Relaxed structures from a DFT study of these cases:
- a 2-atom Cu cluster on α-cristobalite SiO2(101) with 4.9 Si-H per nm²
- a single Cu adatom on α-cristobalite SiO2(101) with 4.9 Si-H per nm²
- a 3-atom Cu cluster on α-cristobalite SiO2(101) with 4.9 Si-H per nm²
- a 4-atom Cu cluster on α-cristobalite SiO2(101) with 4.9 Si-H per nm²
- a 5-atom Cu cluster on α-cristobalite SiO2(101) with 4.9 Si-H per nm²
- a 6-atom Cu cluster on α-cristobalite SiO2(101) with 4.9 Si-H per nm²

They can include metastable forms and reference structures, such as a clean host or a free molecule. Learned potentials proposed many of the starting structures, and made any amorphous part.

A clean slab (H16O56Si32), relaxed in rev-vdW-DF2 with the first 40 atoms held:
104
Lattice="12.8567 0 0 -2.0524 12.6918 0 0 0 26.7" pbc="T T F"
H 7.08 2.814 2
H 3.353 5.987 2
H -0.375 9.16 2
H 8.755 12.333 2
H 1.73 0.184 2.474
H 10.859 3.357 2.474
H 7.132 6.53 2.474
H 3.405 9.703 2.474
O 5.86 1.102 3.332
O 2.133 4.275 3.332
O 11.262 7.448 3.332
O 7.535 10.621 3.332
Si 6.589 2.542 3.355
Si 2.862 5.715 3.355
Si -0.866 8.888 3.355
Si 8.264 12.061 3.355
Si 2.254 0.295 3.843
O 9.267 0.518 3.774
Si 11.383 3.467 3.843
O 5.539 3.691 3.774
Si 7.656 6.64 3.843
O 1.812 6.864 3.774
Si 3.929 9.813 3.843
O 10.941 10.037 3.774
O 0 2.816 3.898
O 9.129 5.989 3.898
O 5.402 9.162 3.898
O 1.675 12.335 3.898
Si 5.232 0.017 4.345
O 2.383 1.84 4.29
Si 1.505 3.19 4.345
O 11.512 5.013 4.29
Si 10.634 6.363 4.345
O 7.785 8.186 4.29
Si 6.907 9.536 4.345
O 4.058 11.359 4.29
O 7.806 2.578 4.414
O 4.078 5.75 4.414
O 0.351 8.923 4.414
O 9.481 12.096 4.414
Si 9.105 1.716 4.864
O 10.416 2.674 4.891
Si 5.378 4.889 4.864
O 6.689 5.847 4.891
Si 1.65 8.061 4.864
O 2.961 9.02 4.891
Si 10.78 11.234 4.864
O -0.766 12.193 4.891
O 5.266 0.646 5.848
O 1.539 3.819 5.848
O 10.668 6.992 5.848
O 6.941 10.165 5.848
O 8.888 1.114 6.356
O 5.16 4.287 6.356
O 1.433 7.46 6.356
O 10.563 10.633 6.356
Si 4.68 0.362 7.335
O 0.204 2.09 7.324
Si 0.953 3.535 7.335
O 9.333 5.263 7.324
Si 10.082 6.708 7.335
O 5.606 8.436 7.324
Si 6.355 9.881 7.335
O 1.879 11.609 7.324
O 3.621 1.526 7.74
O -0.106 4.699 7.74
O 9.023 7.872 7.74
O 5.296 11.045 7.74
O 10.966 0.566 7.94
Si 9.5 1.26 7.857
O 7.239 3.738 7.94
Si 5.772 4.433 7.857
O 3.511 6.911 7.94
Si 2.045 7.606 7.857
O -0.216 10.084 7.94
Si -1.682 10.779 7.857
O 9.673 2.818 8.296
O 5.946 5.991 8.296
O 2.218 9.164 8.296
O -1.509 12.337 8.296
O 5.868 0.398 8.448
Si 12.48 0.989 8.379
O 2.141 3.571 8.448
Si 8.752 4.162 8.379
O 11.27 6.744 8.448
Si 5.025 7.335 8.379
O 7.543 9.917 8.448
Si 1.298 10.508 8.379
O 8.498 0.503 8.887
Si 3.463 2.706 8.862
O 4.771 3.676 8.887
Si -0.265 5.879 8.862
O 1.044 6.849 8.887
Si 8.865 9.052 8.862
O 10.173 10.022 8.887
Si 5.138 12.225 8.862
H 12.522 1.526 9.756
H 8.794 4.699 9.756
H 5.067 7.872 9.756
H 1.34 11.045 9.756
H 3.282 2.147 10.213
H -0.445 5.32 10.213
H 8.684 8.492 10.213
H 4.957 11.665 10.213

A slab (CuH16O56Si32, net moment 1 μB), relaxed in rev-vdW-DF2 with the first 40 atoms held:
105
Lattice="12.8567 0 0 -2.0524 12.6918 0 0 0 26.7" pbc="T T F"
H 7.08 2.814 2
H 3.353 5.987 2
H -0.375 9.16 2
H 8.755 12.333 2
H 1.73 0.184 2.474
H 10.859 3.357 2.474
H 7.132 6.53 2.474
H 3.405 9.703 2.474
O 5.86 1.102 3.332
O 2.133 4.275 3.332
O 11.262 7.448 3.332
O 7.535 10.621 3.332
Si 6.589 2.542 3.355
Si 2.862 5.715 3.355
Si -0.866 8.888 3.355
Si 8.264 12.061 3.355
Si 2.254 0.294 3.843
O 9.267 0.518 3.774
Si 11.383 3.467 3.843
O 5.539 3.691 3.774
Si 7.656 6.64 3.843
O 1.812 6.864 3.774
Si 3.929 9.813 3.843
O 10.941 10.037 3.774
O 0 2.816 3.898
O 9.129 5.989 3.898
O 5.402 9.162 3.898
O 1.675 12.335 3.898
Si 5.232 0.017 4.345
O 2.383 1.84 4.29
Si 1.505 3.19 4.345
O 11.512 5.013 4.29
Si 10.634 6.363 4.345
O 7.785 8.186 4.29
Si 6.907 9.536 4.345
O 4.058 11.359 4.29
O 7.806 2.578 4.414
O 4.078 5.75 4.414
O 0.351 8.923 4.414
O 9.48 12.096 4.414
Si 9.105 1.715 4.865
O 10.416 2.675 4.891
Si 5.377 4.888 4.865
O 6.689 5.847 4.892
Si 1.648 8.062 4.863
O 2.962 9.017 4.894
Si 10.779 11.234 4.865
O -0.766 12.192 4.891
O 5.265 0.648 5.847
O 1.547 3.823 5.846
O 10.664 7.001 5.843
O 6.948 10.174 5.844
O 8.893 1.114 6.357
O 5.163 4.288 6.358
O 1.419 7.461 6.36
O 10.567 10.632 6.358
Si 4.7 0.353 7.341
O 0.242 2.076 7.324
Si 0.981 3.524 7.336
Si 10.114 6.715 7.341
O 5.663 8.418 7.317
Si 6.382 9.876 7.336
O 1.915 11.591 7.326
O 9.402 5.254 7.358
O -0.089 4.679 7.749
O 3.631 1.501 7.763
Si 2.08 7.601 7.839
O 9.044 7.856 7.771
O 5.305 11.019 7.755
O 10.99 0.562 7.918
Si 9.518 1.248 7.855
O 7.272 3.745 7.902
Si 5.796 4.423 7.853
O 3.55 6.92 7.871
O -0.195 10.081 7.92
Si -1.665 10.771 7.856
O 9.689 2.802 8.307
O 5.962 5.977 8.307
O 2.226 9.148 8.307
O -1.49 12.328 8.299
O 5.9 0.396 8.44
Si 12.499 0.981 8.375
O 2.18 3.573 8.433
Si 8.776 4.151 8.386
O 11.345 6.787 8.409
Si 5.054 7.329 8.369
O 7.579 9.927 8.438
Si 1.313 10.501 8.379
O 8.529 0.476 8.885
Si 3.488 2.697 8.874
O 4.813 3.642 8.882
Si -0.246 5.864 8.857
O 1.119 6.791 8.902
Si 8.886 9.053 8.876
O 10.204 10.008 8.893
Si 5.157 12.212 8.867
H 5.059 7.878 9.74
H 12.529 1.521 9.751
H 8.788 4.677 9.767
H 1.344 11.038 9.756
H 3.292 2.155 10.229
H -0.457 5.331 10.214
H 8.69 8.511 10.232
H 4.968 11.663 10.222
Cu 2.234 6.432 10.91

A slab (Cu2H16O56Si32), relaxed in r2SCAN+rVV10 with the first 40 atoms held:
106
Lattice="12.8567 0 0 -2.0524 12.6918 0 0 0 26.7" pbc="T T F"
H 7.08 2.814 2
H 3.353 5.987 2
H -0.375 9.16 2
H 8.755 12.333 2
H 1.73 0.184 2.474
H 10.859 3.357 2.474
H 7.132 6.53 2.474
H 3.405 9.703 2.474
O 5.86 1.102 3.332
O 2.133 4.275 3.332
O 11.262 7.448 3.332
O 7.535 10.621 3.332
Si 6.589 2.542 3.355
Si 2.862 5.715 3.355
Si -0.866 8.888 3.355
Si 8.264 12.061 3.355
Si 2.254 0.294 3.843
O 9.267 0.518 3.774
Si 11.383 3.467 3.843
O 5.539 3.691 3.774
Si 7.656 6.64 3.843
O 1.812 6.864 3.774
Si 3.929 9.813 3.843
O 10.941 10.037 3.774
O 0 2.816 3.898
O 9.129 5.989 3.898
O 5.402 9.162 3.898
O 1.675 12.335 3.898
Si 5.232 0.017 4.345
O 2.383 1.84 4.29
Si 1.505 3.19 4.345
O 11.512 5.013 4.29
Si 10.634 6.363 4.345
O 7.785 8.186 4.29
Si 6.907 9.536 4.345
O 4.058 11.359 4.29
O 7.806 2.578 4.414
O 4.078 5.75 4.414
O 0.351 8.923 4.414
O 9.48 12.096 4.414
Si 9.104 1.719 4.847
Si 5.375 4.892 4.842
Si 1.649 8.065 4.847
Si 10.778 11.238 4.846
O 10.409 2.673 4.866
O 6.68 5.844 4.869
O 2.953 9.02 4.866
O -0.774 12.193 4.866
O 5.274 0.644 5.834
O 1.536 3.823 5.833
O 10.672 6.998 5.831
O 6.939 10.167 5.833
O 8.902 1.129 6.333
O 5.161 4.29 6.329
O 1.453 7.469 6.332
O 10.578 10.647 6.333
Si 4.721 0.383 7.325
Si 0.986 3.568 7.326
O 9.367 5.298 7.323
Si 10.11 6.732 7.32
O 5.615 8.485 7.335
Si 6.379 9.91 7.325
O 1.9 11.656 7.348
O 0.257 2.128 7.363
O 3.69 1.568 7.715
O -0.053 4.728 7.742
O 9.066 7.894 7.727
O 5.346 11.081 7.733
Si 9.522 1.292 7.819
Si 5.819 4.479 7.789
Si 2.061 7.637 7.822
Si -1.667 10.803 7.822
O 10.991 0.625 7.887
O 7.271 3.795 7.866
O 3.525 6.962 7.912
O -0.199 10.135 7.899
O 9.675 2.846 8.237
O 5.944 6.028 8.207
O 2.217 9.194 8.23
O -1.513 12.358 8.243
Si 8.777 4.188 8.348
Si 5.033 7.365 8.35
O 5.921 0.43 8.405
Si 12.494 1.007 8.357
O 2.216 3.625 8.382
O 11.314 6.769 8.399
O 7.586 9.935 8.4
Si 1.306 10.528 8.352
O 8.538 0.533 8.847
Si 3.494 2.737 8.813
Si -0.23 5.922 8.833
O 1.068 6.887 8.848
Si 8.898 9.081 8.826
O 10.199 10.044 8.843
Si 5.182 12.267 8.834
O 4.831 3.704 8.854
H 12.519 1.502 9.741
H 8.796 4.7 9.723
H 5.087 7.85 9.735
H 1.341 11.024 9.736
H 3.32 2.205 10.167
H -0.417 5.378 10.181
H 8.712 8.533 10.172
H 4.993 11.72 10.18
Cu 5.656 3.843 10.703
Cu 6.613 4.08 12.654

A slab (Cu2H16O56Si32), relaxed in r2SCAN+rVV10 with the first 40 atoms held:
106
Lattice="12.8567 0 0 -2.0524 12.6918 0 0 0 26.7" pbc="T T F"
H 7.08 2.814 2
H 3.353 5.987 2
H -0.375 9.16 2
H 8.755 12.333 2
H 1.73 0.184 2.474
H 10.859 3.357 2.474
H 7.132 6.53 2.474
H 3.405 9.703 2.474
O 5.86 1.102 3.332
O 2.133 4.275 3.332
O 11.262 7.448 3.332
O 7.535 10.621 3.332
Si 6.589 2.542 3.355
Si 2.862 5.715 3.355
Si -0.866 8.888 3.355
Si 8.264 12.061 3.355
Si 2.254 0.294 3.843
O 9.267 0.518 3.774
Si 11.383 3.467 3.843
O 5.539 3.691 3.774
Si 7.656 6.64 3.843
O 1.812 6.864 3.774
Si 3.929 9.813 3.843
O 10.941 10.037 3.774
O 0 2.816 3.898
O 9.129 5.989 3.898
O 5.402 9.162 3.898
O 1.675 12.335 3.898
Si 5.232 0.017 4.345
O 2.383 1.84 4.29
Si 1.505 3.19 4.345
O 11.512 5.013 4.29
Si 10.634 6.363 4.345
O 7.785 8.186 4.29
Si 6.907 9.536 4.345
O 4.058 11.359 4.29
O 7.806 2.578 4.414
O 4.078 5.75 4.414
O 0.351 8.923 4.414
O 9.48 12.096 4.414
Si 9.104 1.719 4.847
Si 5.376 4.892 4.846
Si 1.65 8.065 4.847
Si 10.777 11.238 4.841
O 10.408 2.674 4.866
O 6.68 5.847 4.866
O 2.954 9.019 4.866
O -0.774 12.19 4.868
O 5.266 0.649 5.833
O 1.538 3.824 5.832
O 10.675 6.99 5.835
O 6.938 10.169 5.833
O 8.908 1.124 6.332
O 5.175 4.301 6.333
O 1.447 7.476 6.334
O 10.566 10.631 6.327
Si 4.703 0.389 7.322
O 0.205 2.148 7.33
Si 0.974 3.569 7.322
Si 10.12 6.735 7.326
Si 6.381 9.916 7.324
O 1.902 11.649 7.33
O 9.346 5.32 7.353
O 5.648 8.478 7.356
O 3.663 1.555 7.724
O -0.057 4.744 7.726
O 9.098 7.929 7.712
O 5.346 11.08 7.736
Si 9.514 1.295 7.823
Si 5.784 4.461 7.822
Si 2.064 7.64 7.82
Si -1.638 10.831 7.787
O 10.979 0.619 7.915
O 7.252 3.792 7.901
O 3.532 6.972 7.891
O -0.191 10.139 7.879
O 9.669 2.854 8.226
O 5.939 6.017 8.24
O 2.218 9.195 8.235
O -1.506 12.384 8.185
Si 12.488 1.024 8.347
O 5.908 0.425 8.4
O 2.179 3.592 8.399
Si 8.758 4.187 8.353
O 11.32 6.779 8.406
Si 5.036 7.356 8.355
O 7.606 9.967 8.387
Si 1.316 10.535 8.352
O 8.518 0.546 8.846
Si 3.492 2.739 8.826
O 4.791 3.705 8.843
Si -0.222 5.923 8.832
O 1.078 6.885 8.848
Si 8.892 9.092 8.816
Si 5.169 12.27 8.832
O 10.217 10.076 8.854
H 12.551 1.505 9.732
H 8.794 4.678 9.738
H 5.065 7.853 9.738
H 1.337 11.04 9.73
H 3.307 2.19 10.172
H -0.41 5.372 10.177
H 8.727 8.554 10.168
H 4.984 11.724 10.178
Cu 10.848 10.529 10.728
Cu -1.25 11.111 12.694

A slab (Cu2H16O56Si32), relaxed in r2SCAN+rVV10 with the first 40 atoms held:
106
Lattice="12.8567 0 0 -2.0524 12.6918 0 0 0 26.7" pbc="T T F"
H 7.08 2.814 2
H 3.353 5.987 2
H -0.375 9.16 2
H 8.755 12.333 2
H 1.73 0.184 2.474
H 10.859 3.357 2.474
H 7.132 6.53 2.474
H 3.405 9.703 2.474
O 5.86 1.102 3.332
O 2.133 4.275 3.332
O 11.262 7.448 3.332
O 7.535 10.621 3.332
Si 6.589 2.542 3.355
Si 2.862 5.715 3.355
Si -0.866 8.888 3.355
Si 8.264 12.061 3.355
Si 2.254 0.294 3.843
O 9.267 0.518 3.774
Si 11.383 3.467 3.843
O 5.539 3.691 3.774
Si 7.656 6.64 3.843
O 1.812 6.864 3.774
Si 3.929 9.813 3.843
O 10.941 10.037 3.774
O 0 2.816 3.898
O 9.129 5.989 3.898
O 5.402 9.162 3.898
O 1.675 12.335 3.898
Si 5.232 0.017 4.345
O 2.383 1.84 4.29
Si 1.505 3.19 4.345
O 11.512 5.013 4.29
Si 10.634 6.363 4.345
O 7.785 8.186 4.29
Si 6.907 9.536 4.345
O 4.058 11.359 4.29
O 7.806 2.578 4.414
O 4.078 5.75 4.414
O 0.351 8.923 4.414
O 9.48 12.096 4.414
Si 9.104 1.719 4.845
Si 5.377 4.892 4.848
Si 1.65 8.066 4.843
Si 10.778 11.236 4.839
O 10.408 2.674 4.865
O 6.68 5.848 4.864
O 2.953 9.021 4.864
O -0.777 12.193 4.864
O 5.271 0.661 5.828
O 10.668 7.01 5.824
O 6.951 10.179 5.827
O 1.488 3.787 5.85
O 8.918 1.115 6.328
O 5.185 4.307 6.338
O 1.464 7.474 6.331
O 10.585 10.597 6.307
Si 4.721 0.418 7.324
Si 10.137 6.775 7.326
Si 6.415 9.931 7.327
O 1.901 11.69 7.339
Si 1.012 3.619 7.386
O 9.413 5.337 7.383
O 5.686 8.492 7.356
O 0.267 2.19 7.544
O 3.697 1.594 7.736
O 9.1 7.942 7.733
O 5.367 11.089 7.732
Si 9.54 1.297 7.809
Si 5.833 4.472 7.812
O 0.013 4.84 7.757
Si 2.118 7.668 7.797
Si -1.623 10.797 7.771
O 11.012 0.627 7.882
O 7.306 3.816 7.856
O 3.577 6.987 7.862
O -0.162 10.116 7.862
O -1.445 12.374 8.078
O 9.696 2.853 8.197
O 5.981 6.028 8.227
O 2.28 9.23 8.179
Si 5.077 7.365 8.344
Si 1.336 10.538 8.323
O 5.939 0.442 8.387
Si 12.511 0.956 8.389
O 2.292 3.707 8.363
Si 8.803 4.192 8.351
O 11.368 6.861 8.371
O 7.633 9.995 8.389
O 8.555 0.546 8.844
Si 3.546 2.791 8.826
Si 8.939 9.138 8.822
O 10.245 10.099 8.839
Si 5.196 12.282 8.822
O 4.88 3.706 8.864
Si -0.186 6.031 8.853
O 1.142 6.953 8.864
H 8.812 4.652 9.747
H 5.09 7.85 9.732
H 1.351 11.009 9.716
H 12.508 0.749 9.948
H 3.313 2.25 10.169
H 8.753 8.601 10.173
H 5.003 11.742 10.171
Cu 12.369 2.27 10.381
H -0.442 6.066 10.411
Cu -0.512 4.488 10.601

A slab (Cu2H16O56Si32), relaxed in r2SCAN+rVV10 with the first 40 atoms held:
106
Lattice="12.8567 0 0 -2.0524 12.6918 0 0 0 26.7" pbc="T T F"
H 7.08 2.814 2
H 3.353 5.987 2
H -0.375 9.16 2
H 8.755 12.333 2
H 1.73 0.184 2.474
H 10.859 3.357 2.474
H 7.132 6.53 2.474
H 3.405 9.703 2.474
O 5.86 1.102 3.332
O 2.133 4.275 3.332
O 11.262 7.448 3.332
O 7.535 10.621 3.332
Si 6.589 2.542 3.355
Si 2.862 5.715 3.355
Si -0.866 8.888 3.355
Si 8.264 12.061 3.355
Si 2.254 0.294 3.843
O 9.267 0.518 3.774
Si 11.383 3.467 3.843
O 5.539 3.691 3.774
Si 7.656 6.64 3.843
O 1.812 6.864 3.774
Si 3.929 9.813 3.843
O 10.941 10.037 3.774
O 0 2.816 3.898
O 9.129 5.989 3.898
O 5.402 9.162 3.898
O 1.675 12.335 3.898
Si 5.232 0.017 4.345
O 2.383 1.84 4.29
Si 1.505 3.19 4.345
O 11.512 5.013 4.29
Si 10.634 6.363 4.345
O 7.785 8.186 4.29
Si 6.907 9.536 4.345
O 4.058 11.359 4.29
O 7.806 2.578 4.414
O 4.078 5.75 4.414
O 0.351 8.923 4.414
O 9.48 12.096 4.414
Si 9.104 1.719 4.847
Si 5.374 4.893 4.842
Si 1.649 8.065 4.846
Si 10.778 11.238 4.846
O 10.409 2.673 4.865
O 6.681 5.843 4.869
O 2.953 9.019 4.865
O -0.775 12.194 4.865
O 5.27 0.648 5.832
O 1.538 3.826 5.83
O 10.676 6.996 5.831
O 6.937 10.163 5.835
O 8.906 1.128 6.332
O 5.153 4.302 6.334
O 1.451 7.468 6.332
O 10.582 10.643 6.331
Si 4.747 0.345 7.326
Si 1.032 3.547 7.333
O 9.439 5.245 7.318
Si 10.142 6.697 7.324
O 5.674 8.427 7.325
Si 6.4 9.874 7.33
O 1.951 11.606 7.329
O 0.338 2.092 7.378
O 11.033 0.624 7.834
Si 9.546 1.255 7.813
O 3.692 1.495 7.757
O 7.304 3.8 7.799
Si 5.836 4.452 7.785
O -0.025 4.677 7.781
Si 2.077 7.613 7.816
O 9.079 7.832 7.756
Si -1.647 10.775 7.816
O 5.344 11.009 7.771
O 3.546 6.945 7.87
O -0.174 10.117 7.866
O 9.676 2.801 8.268
Si 8.799 4.157 8.34
O 5.934 5.982 8.27
Si 5.045 7.339 8.344
O 2.229 9.162 8.251
Si 1.327 10.503 8.34
O -1.498 12.322 8.265
O 5.97 0.4 8.377
Si 12.524 0.983 8.351
O 2.295 3.628 8.35
O 11.36 6.75 8.386
O 7.623 9.905 8.386
O 8.603 0.434 8.823
Si 3.527 2.697 8.822
O 4.91 3.6 8.848
Si -0.201 5.893 8.846
O 1.109 6.842 8.848
Si 8.922 9.043 8.829
O 10.235 9.99 8.832
Si 5.21 12.225 8.852
H 12.514 1.478 9.736
H 8.788 4.698 9.703
H 5.064 7.853 9.72
H 1.342 11.019 9.717
H 3.316 2.211 10.188
H -0.401 5.377 10.202
H 8.73 8.523 10.186
H 5.004 11.697 10.201
Cu 6.108 2.819 10.32
Cu 7.438 2.008 11.856

A slab (Cu2H16O56Si32), relaxed in r2SCAN+rVV10 with the first 40 atoms held:
106
Lattice="12.8567 0 0 -2.0524 12.6918 0 0 0 26.7" pbc="T T F"
H 7.08 2.814 2
H 3.353 5.987 2
H -0.375 9.16 2
H 8.755 12.333 2
H 1.73 0.184 2.474
H 10.859 3.357 2.474
H 7.132 6.53 2.474
H 3.405 9.703 2.474
O 5.86 1.102 3.332
O 2.133 4.275 3.332
O 11.262 7.448 3.332
O 7.535 10.621 3.332
Si 6.589 2.542 3.355
Si 2.862 5.715 3.355
Si -0.866 8.888 3.355
Si 8.264 12.061 3.355
Si 2.254 0.294 3.843
O 9.267 0.518 3.774
Si 11.383 3.467 3.843
O 5.539 3.691 3.774
Si 7.656 6.64 3.843
O 1.812 6.864 3.774
Si 3.929 9.813 3.843
O 10.941 10.037 3.774
O 0 2.816 3.898
O 9.129 5.989 3.898
O 5.402 9.162 3.898
O 1.675 12.335 3.898
Si 5.232 0.017 4.345
O 2.383 1.84 4.29
Si 1.505 3.19 4.345
O 11.512 5.013 4.29
Si 10.634 6.363 4.345
O 7.785 8.186 4.29
Si 6.907 9.536 4.345
O 4.058 11.359 4.29
O 7.806 2.578 4.414
O 4.078 5.75 4.414
O 0.351 8.923 4.414
O 9.48 12.096 4.414
Si 9.104 1.719 4.846
Si 5.375 4.892 4.841
Si 1.649 8.065 4.846
Si 10.778 11.238 4.846
O 10.408 2.673 4.865
O 6.68 5.844 4.867
O 2.953 9.02 4.864
O -0.774 12.193 4.864
O 5.273 0.644 5.834
O 1.535 3.823 5.832
O 10.671 6.997 5.831
O 6.938 10.166 5.833
O 8.903 1.129 6.333
O 5.162 4.291 6.329
O 1.453 7.47 6.332
O 10.579 10.647 6.332
Si 4.721 0.381 7.324
Si 0.985 3.567 7.325
O 9.368 5.296 7.321
Si 10.11 6.731 7.32
O 5.615 8.484 7.334
Si 6.378 9.909 7.325
O 1.9 11.655 7.346
O 0.256 2.128 7.36
O 3.69 1.567 7.713
O -0.052 4.727 7.741
O 9.067 7.894 7.725
O 5.346 11.08 7.733
Si 9.521 1.291 7.819
Si 5.819 4.478 7.788
Si 2.06 7.637 7.822
Si -1.669 10.803 7.821
O 10.991 0.626 7.885
O 7.272 3.796 7.859
O 3.525 6.963 7.908
O -0.2 10.137 7.896
O 9.674 2.845 8.235
O 5.941 6.027 8.206
O 2.214 9.194 8.23
O -1.515 12.358 8.242
Si 8.776 4.188 8.346
Si 5.032 7.365 8.348
O 5.921 0.427 8.402
Si 12.493 1.007 8.355
O 2.218 3.622 8.379
O 11.315 6.768 8.396
O 7.586 9.933 8.397
Si 1.305 10.529 8.35
O 8.537 0.531 8.845
Si 3.492 2.733 8.814
O 4.83 3.7 8.85
Si -0.231 5.92 8.833
O 1.067 6.885 8.846
Si 8.897 9.079 8.825
O 10.198 10.043 8.84
Si 5.182 12.265 8.835
H 12.518 1.502 9.739
H 8.795 4.7 9.721
H 5.085 7.85 9.733
H 1.34 11.026 9.733
H 3.319 2.202 10.168
H -0.417 5.377 10.181
H 8.713 8.532 10.172
H 4.993 11.718 10.181
Cu 5.67 3.815 10.69
Cu 6.649 4.03 12.633

A slab (Cu2H16O56Si32), relaxed in PBEsol with the first 40 atoms held:
106
Lattice="12.8567 0 0 -2.0524 12.6918 0 0 0 26.7" pbc="T T F"
H 7.08 2.814 2
H 3.353 5.987 2
H -0.375 9.16 2
H 8.755 12.333 2
H 1.73 0.184 2.474
H 10.859 3.357 2.474
H 7.132 6.53 2.474
H 3.405 9.703 2.474
O 5.86 1.102 3.332
O 2.133 4.275 3.332
O 11.262 7.448 3.332
O 7.535 10.621 3.332
Si 6.589 2.542 3.355
Si 2.862 5.715 3.355
Si -0.866 8.888 3.355
Si 8.264 12.061 3.355
Si 2.254 0.294 3.843
O 9.267 0.518 3.774
Si 11.383 3.467 3.843
O 5.539 3.691 3.774
Si 7.656 6.64 3.843
O 1.812 6.864 3.774
Si 3.929 9.813 3.843
O 10.941 10.037 3.774
O 0 2.816 3.898
O 9.129 5.989 3.898
O 5.402 9.162 3.898
O 1.675 12.335 3.898
Si 5.232 0.017 4.345
O 2.383 1.84 4.29
Si 1.505 3.19 4.345
O 11.512 5.013 4.29
Si 10.634 6.363 4.345
O 7.785 8.186 4.29
Si 6.907 9.536 4.345
O 4.058 11.359 4.29
O 7.806 2.578 4.414
O 4.078 5.75 4.414
O 0.351 8.923 4.414
O 9.48 12.096 4.414
Si 9.107 1.718 4.857
O 10.414 2.676 4.883
Si 5.38 4.891 4.861
O 6.687 5.849 4.881
Si 1.653 8.066 4.856
O 2.96 9.022 4.881
Si 10.781 11.235 4.852
O -0.771 12.195 4.881
O 5.272 0.652 5.841
O 10.671 7 5.838
O 6.951 10.17 5.841
O 1.489 3.779 5.863
O 10.582 10.607 6.332
O 8.914 1.12 6.35
O 5.181 4.315 6.363
O 1.46 7.482 6.355
Si 4.71 0.406 7.341
Si 10.126 6.761 7.343
Si 6.403 9.917 7.343
Si 1.002 3.611 7.404
O 9.391 5.322 7.393
O 5.666 8.476 7.37
O 1.88 11.676 7.353
O 0.248 2.179 7.559
O 3.681 1.588 7.747
O 9.082 7.935 7.742
O 5.348 11.081 7.743
Si 9.526 1.296 7.845
O -0.002 4.839 7.763
Si 2.103 7.669 7.835
Si -1.637 10.799 7.811
O 10.996 0.61 7.934
O 7.29 3.799 7.907
Si 5.82 4.473 7.851
O 3.56 6.97 7.915
O -0.178 10.101 7.915
O -1.447 12.374 8.149
O 2.278 9.23 8.243
O 9.694 2.851 8.258
O 5.978 6.027 8.293
O 5.915 0.431 8.429
Si 12.496 0.962 8.445
O 2.274 3.702 8.401
Si 8.791 4.193 8.397
O 11.34 6.847 8.417
Si 5.064 7.367 8.393
O 7.609 9.984 8.43
Si 1.322 10.541 8.371
O 8.537 0.542 8.885
Si 3.532 2.775 8.857
O 4.865 3.702 8.908
Si -0.202 6.013 8.889
O 1.122 6.953 8.907
Si 8.924 9.12 8.852
O 10.226 10.096 8.882
Si 5.181 12.264 8.853
H 8.812 4.675 9.799
H 5.084 7.875 9.786
H 1.346 11.035 9.769
H 12.493 0.748 10.023
H 3.298 2.223 10.209
H 8.741 8.571 10.213
H 4.993 11.713 10.212
Cu 12.365 2.28 10.409
H -0.45 6.075 10.47
Cu -0.514 4.495 10.627

A slab (Cu2H16O56Si32), relaxed in rev-vdW-DF2 with the first 40 atoms held:
106
Lattice="12.8567 0 0 -2.0524 12.6918 0 0 0 26.7" pbc="T T F"
H 7.08 2.814 2
H 3.353 5.987 2
H -0.375 9.16 2
H 8.755 12.333 2
H 1.73 0.184 2.474
H 10.859 3.357 2.474
H 7.132 6.53 2.474
H 3.405 9.703 2.474
O 5.86 1.102 3.332
O 2.133 4.275 3.332
O 11.262 7.448 3.332
O 7.535 10.621 3.332
Si 6.589 2.542 3.355
Si 2.862 5.715 3.355
Si -0.866 8.888 3.355
Si 8.264 12.061 3.355
Si 2.254 0.294 3.843
O 9.267 0.518 3.774
Si 11.383 3.467 3.843
O 5.539 3.691 3.774
Si 7.656 6.64 3.843
O 1.812 6.864 3.774
Si 3.929 9.813 3.843
O 10.941 10.037 3.774
O 0 2.816 3.898
O 9.129 5.989 3.898
O 5.402 9.162 3.898
O 1.675 12.335 3.898
Si 5.232 0.017 4.345
O 2.383 1.84 4.29
Si 1.505 3.19 4.345
O 11.512 5.013 4.29
Si 10.634 6.363 4.345
O 7.785 8.186 4.29
Si 6.907 9.536 4.345
O 4.058 11.359 4.29
O 7.806 2.578 4.414
O 4.078 5.75 4.414
O 0.351 8.923 4.414
O 9.48 12.096 4.414
Si 9.105 1.715 4.863
O 10.416 2.675 4.893
Si 5.378 4.888 4.866
O 6.688 5.848 4.891
Si 1.651 8.063 4.861
O 2.962 9.022 4.89
Si 10.779 11.232 4.858
O -0.77 12.195 4.891
O 5.275 0.667 5.839
O 10.673 7.016 5.835
O 6.955 10.184 5.839
O 1.48 3.788 5.866
O 10.575 10.581 6.33
O 8.905 1.099 6.351
O 5.172 4.295 6.364
O 1.456 7.462 6.356
Si 4.703 0.409 7.336
Si 10.12 6.764 7.337
Si 6.399 9.921 7.34
O 1.884 11.668 7.332
Si 0.996 3.616 7.411
O 9.404 5.309 7.375
O 5.677 8.466 7.353
O 0.251 2.175 7.578
O 3.66 1.584 7.747
O 9.057 7.925 7.742
O 5.33 11.074 7.744
Si 9.534 1.271 7.843
Si 5.832 4.449 7.847
O -0.021 4.832 7.796
Si 2.119 7.649 7.831
Si -1.624 10.767 7.805
O 11.006 0.576 7.917
O 7.304 3.767 7.884
O 3.577 6.941 7.899
O -0.163 10.064 7.897
O -1.422 12.349 8.128
O 9.719 2.832 8.245
O 2.308 9.218 8.225
O 6.006 6.009 8.279
O 5.906 0.436 8.433
Si 12.509 0.928 8.431
O 2.274 3.713 8.407
Si 8.806 4.173 8.379
O 11.334 6.863 8.417
Si 5.083 7.348 8.378
O 7.604 9.992 8.434
Si 1.339 10.523 8.353
O 8.54 0.528 8.891
Si 3.525 2.773 8.864
O 4.875 3.685 8.913
Si -0.21 6.03 8.906
O 1.133 6.948 8.912
Si 8.914 9.114 8.858
O 10.234 10.073 8.884
Si 5.17 12.26 8.86
H 1.355 11.019 9.746
H 8.815 4.659 9.775
H 5.1 7.858 9.766
H 12.505 0.743 9.989
H 3.29 2.217 10.21
H 8.727 8.563 10.213
H 4.977 11.707 10.213
Cu 12.346 2.279 10.47
H -0.462 6.105 10.465
Cu -0.537 4.504 10.703
